Relaxed structures: Fdd2 PdF4(100) on Fd-3m MgAl2O4(111)

2 cells of PdF4(100) on 2 of MgAl2O4(111), with [01-1] along [1-10]; the film is strained by +4.6% and +2.1% in the plane and −3.0% along its normal. The learned potential PET-MAD placed the film on the substrate, for up to three pairs of terminations. DFT then relaxed up to 6 Å on each side of the interface, with the rest of the substrate held and the rest of the film rigid, and the same atoms of each slab alone.

The interface (32 Al, 80 F, 16 Mg, 64 O and 20 Pd atoms), relaxed in r2SCAN+rVV10:
212
Lattice="-2.8502 4.9368 0 -8.5507 -4.9368 0 0 0 56" pbc="T T F"
Al -5.713 3.282 7.262
Mg -5.799 -3.348 7.641
Mg -2.748 1.707 7.715
O -2.879 -0.136 8.044
O -4.177 -2.411 8.062
O -4.407 2.514 8.05
O -7.181 -2.414 8.342
O -8.531 -0.075 8.345
O -9.865 -2.407 8.387
O -5.688 0.008 8.378
O -2.866 4.926 8.37
Al -8.509 -3.26 9.242
Al -9.927 -0.804 9.241
Al -7.168 -0.848 9.211
Al -4.369 -0.79 9.348
Al -1.313 -0.759 9.375
Al -5.72 1.55 9.35
O -2.849 -1.643 10.137
O -8.523 -1.63 10.32
O -4.382 0.762 10.42
O -7.317 -4.224 10.469
O -5.647 -1.461 10.481
O -1.308 0.702 10.476
O -6.938 0.78 10.483
O -2.896 3.453 10.476
Mg -5.743 -3.316 11.05
Mg -2.808 1.669 11.099
Al -8.542 -4.932 11.652
Al -5.72 -0.011 11.672
Mg -8.552 -1.647 12.213
Mg -2.849 -1.645 12.165
O -8.551 -3.468 12.894
O -10.129 -0.734 12.894
O -6.972 -0.734 12.894
O -4.429 -0.734 12.894
O -1.272 -0.734 12.894
O -5.7 1.469 12.894
O -5.7 -3.291 13.019
O -2.85 1.646 13.019
Al -7.126 -4.114 13.995
Al -5.7 -1.646 13.995
Al -7.126 0.823 13.995
Al -4.275 0.823 13.995
Al -1.425 0.823 13.995
Al -2.85 3.291 13.995
O -5.7 0 14.971
O 0 0 14.971
O -6.972 -2.557 15.096
O -4.429 -2.557 15.096
O -8.551 0.177 15.096
O -2.85 0.177 15.096
O -4.122 2.38 15.096
O -1.578 2.38 15.096
Mg -8.551 -1.646 15.74
Mg -2.85 -1.646 15.74
Al -5.7 -3.291 16.322
Al -2.85 1.646 16.322
Mg -5.7 0 16.904
Mg 0 0 16.904
O -6.972 -4.026 17.548
O -5.701 -1.823 17.548
O -7.279 0.911 17.548
O -4.122 0.911 17.548
O -1.578 0.911 17.548
O -2.85 3.114 17.548
O -8.551 -1.646 17.674
O -2.85 -1.646 17.674
Al -7.126 -2.468 18.649
Al -4.275 -2.468 18.649
Al -8.551 0 18.649
Al -2.85 0 18.649
Al -4.275 2.468 18.649
Al -1.425 2.468 18.649
O -5.7 -3.291 19.625
O -2.85 1.646 19.625
O -8.551 -3.114 19.75
O -9.823 -0.911 19.75
O -7.279 -0.911 19.75
O -4.122 -0.911 19.75
O -1.578 -0.911 19.75
O -5.7 1.822 19.75
Mg -11.396 0.002 20.375
Mg -5.705 -0.003 20.389
Al -8.563 -1.655 20.954
Al -5.7 3.285 20.994
Mg -8.543 1.644 21.573
Mg -2.863 1.631 21.613
O -9.813 -2.39 22.125
O -7.272 -2.37 22.126
O -8.534 -0.184 22.136
O -2.879 -0.221 22.266
O -5.685 0.002 22.325
O -4.478 2.533 22.261
O -6.959 2.553 22.276
O -2.877 4.904 22.271
Al -7.163 -0.851 23.244
Al -8.573 -3.325 23.297
Al -10.003 -0.85 23.312
Al -4.309 -0.817 23.325
Al -5.705 1.591 23.337
Al -4.212 4.132 23.332
O -8.549 -1.666 24.14
O -10.07 0.759 24.174
O -1.377 0.789 24.236
O -2.846 3.286 24.212
O -5.736 -1.526 24.328
O -7.024 0.701 24.358
O -4.466 0.685 24.502
O -5.693 3.27 24.469
Mg -5.787 -3.334 25.057
Mg -2.795 1.64 25.289
Al -5.823 -0.123 25.523
F -9.911 -1.2 26.443
F -7.069 -0.955 26.539
Pd -5.659 3.222 26.49
F -4.661 -1.118 26.594
F -6.08 1.323 26.62
F -3.85 2.661 26.649
F -2.388 0.141 26.652
F -8.838 1.316 26.919
Pd -8.7 -0.467 27.678
F -8.631 -2.344 28.332
F -5.826 3.005 28.542
F -10.316 0.059 28.689
F -4.625 0.505 28.663
F -7.434 0.404 28.962
Pd -5.853 1.405 29.717
Pd -8.683 -3.673 29.773
F -4.476 2.24 30.63
F -7.298 -2.821 30.68
F -7.303 2.333 30.776
F -1.631 2.337 30.774
F -8.846 -0.322 30.909
F -3.127 -0.259 30.915
F -5.869 -0.136 30.923
F -3.088 4.692 30.995
Pd -10.13 -1.1 31.989
Pd -4.405 -1.07 31.976
F -5.892 -1.985 33.007
F -3.041 2.952 33.007
F -8.879 -1.913 33.071
F -10.161 0.488 33.131
F -4.46 0.488 33.131
F -7.447 0.571 33.081
F -1.747 0.571 33.081
F -6.028 3.023 33.071
Pd -8.677 1.387 34.183
Pd -2.976 1.387 34.183
F -7.319 -2.656 35.212
F -4.468 2.281 35.212
F -6.013 -0.224 35.308
F -7.444 2.256 35.26
F -1.743 2.256 35.26
F -3.163 4.713 35.308
F -8.74 -0.182 35.357
F -3.039 -0.182 35.357
Pd -7.25 -1.088 36.382
Pd -4.4 3.849 36.382
F -8.742 -1.985 37.422
F -5.892 2.952 37.422
F -6.028 -1.913 37.486
F -7.311 0.488 37.546
F -1.61 0.488 37.546
F -10.298 0.571 37.496
F -4.597 0.571 37.496
F -3.178 3.023 37.486
Pd -8.677 -3.55 38.598
Pd -5.827 1.387 38.598
F -7.319 2.281 39.627
F -1.618 2.281 39.627
F -7.444 -2.681 39.675
F -8.863 -0.224 39.723
F -3.163 -0.224 39.723
F -4.593 2.256 39.675
F -5.89 -0.182 39.772
F -3.039 4.755 39.772
Pd -10.1 -1.088 40.797
Pd -4.4 -1.088 40.797
F -5.892 -1.985 41.837
F -3.041 2.952 41.837
F -8.879 -1.913 41.901
F -7.447 0.571 41.911
F -1.747 0.571 41.911
F -6.028 3.023 41.901
F -10.161 0.488 41.961
F -4.46 0.488 41.961
Pd -8.677 1.387 43.013
Pd -2.976 1.387 43.013
F -7.299 -2.667 44.088
F -7.402 2.189 44.071
F -1.701 2.189 44.071
F -4.449 2.27 44.088
F -5.936 -0.275 44.224
F -8.731 -0.182 44.165
F -3.03 -0.182 44.165
F -3.086 4.662 44.224
Pd -7.261 -1.083 45.231
Pd -4.411 3.854 45.231
F -8.793 -1.93 46.206
F -5.943 3.006 46.206
F -6.026 -1.903 46.335
F -3.175 3.034 46.335
F -7.367 0.485 46.384
F -1.667 0.485 46.384
F -10.307 0.623 46.634
F -4.606 0.623 46.634
Pd -8.845 -3.463 47.485
Pd -5.995 1.473 47.485
F -7.82 -2.452 48.628
F -4.97 2.485 48.628
F -6.222 0.17 48.771
F -0.522 0.17 48.771

The strained slab of Fdd2 PdF4(100) alone (80 F and 20 Pd atoms), relaxed in r2SCAN+rVV10:
100
Lattice="-2.8502 4.9368 0 -8.5507 -4.9368 0 0 0 35.84" pbc="T T F"
F -8.1 -1.151 6.727
F -2.132 -0.67 6.749
F -3.626 2.001 7.132
F -10.785 -0.706 7.246
F -9.128 1.272 7.155
Pd -9.011 -0.308 8.086
Pd -3.886 3.552 8.084
F -7.269 0.245 8.861
F -5.602 2.805 8.851
F -8.6 -2.123 9.008
F -4.622 0.31 9.085
F -1.374 0.358 9.091
F -2.726 2.936 9.436
F -9.922 0.714 9.514
Pd -5.852 1.257 10.066
Pd -8.703 -3.575 10.293
F -7.317 2.248 11.124
F -4.601 2.012 11.185
F -3.146 -0.373 11.328
F -5.947 -0.277 11.285
F -1.638 2.115 11.341
F -7.516 -2.688 11.409
F -8.828 -0.384 11.404
F -3.073 4.721 11.444
Pd -10.145 -1.176 12.425
Pd -4.438 -1.174 12.373
F -5.925 -2.074 13.433
F -3.075 2.863 13.433
F -8.912 -2.002 13.497
F -7.481 0.482 13.508
F -1.781 0.482 13.508
F -6.062 2.935 13.497
F -10.195 0.399 13.558
F -4.494 0.399 13.558
Pd -8.711 1.298 14.61
Pd -3.01 1.298 14.61
F -7.352 -2.745 15.639
F -4.502 2.192 15.639
F -6.047 -0.312 15.735
F -7.478 2.167 15.687
F -1.777 2.167 15.687
F -3.197 4.624 15.735
F -8.774 -0.271 15.784
F -3.073 -0.271 15.784
Pd -7.284 -1.177 16.809
Pd -4.434 3.76 16.809
F -8.776 -2.074 17.848
F -5.925 2.863 17.848
F -6.062 -2.002 17.912
F -10.331 0.482 17.922
F -4.631 0.482 17.922
F -3.212 2.935 17.912
F -7.344 0.399 17.973
F -1.644 0.399 17.973
Pd -8.711 -3.638 19.025
Pd -5.86 1.298 19.025
F -7.477 -2.77 20.102
F -8.897 -0.312 20.15
F -3.197 -0.312 20.15
F -7.352 2.192 20.054
F -4.627 2.167 20.102
F -1.652 2.192 20.054
F -5.923 -0.271 20.199
F -3.073 4.666 20.199
Pd -10.134 -1.177 21.224
Pd -4.434 -1.177 21.224
F -5.925 -2.074 22.263
F -8.912 -2.002 22.327
F -7.481 0.482 22.338
F -1.781 0.482 22.338
F -6.062 2.935 22.327
F -3.075 2.863 22.263
F -10.195 0.399 22.388
F -4.494 0.399 22.388
Pd -8.711 1.298 23.44
Pd -3.01 1.298 23.44
F -7.333 -2.755 24.515
F -7.435 2.101 24.498
F -1.735 2.101 24.498
F -4.482 2.181 24.515
F -8.764 -0.271 24.592
F -3.064 -0.271 24.592
F -5.97 -0.363 24.651
F -3.12 4.574 24.651
Pd -7.295 -1.171 25.658
Pd -4.444 3.765 25.658
F -8.827 -2.019 26.633
F -5.977 2.918 26.633
F -6.06 -1.992 26.762
F -7.401 0.396 26.811
F -1.7 0.396 26.811
F -3.209 2.945 26.762
F -10.341 0.534 27.061
F -4.64 0.534 27.061
Pd -8.879 -3.552 27.912
Pd -6.028 1.385 27.912
F -7.854 -2.541 29.055
F -5.003 2.396 29.055
F -6.256 0.081 29.198
F -0.555 0.081 29.198
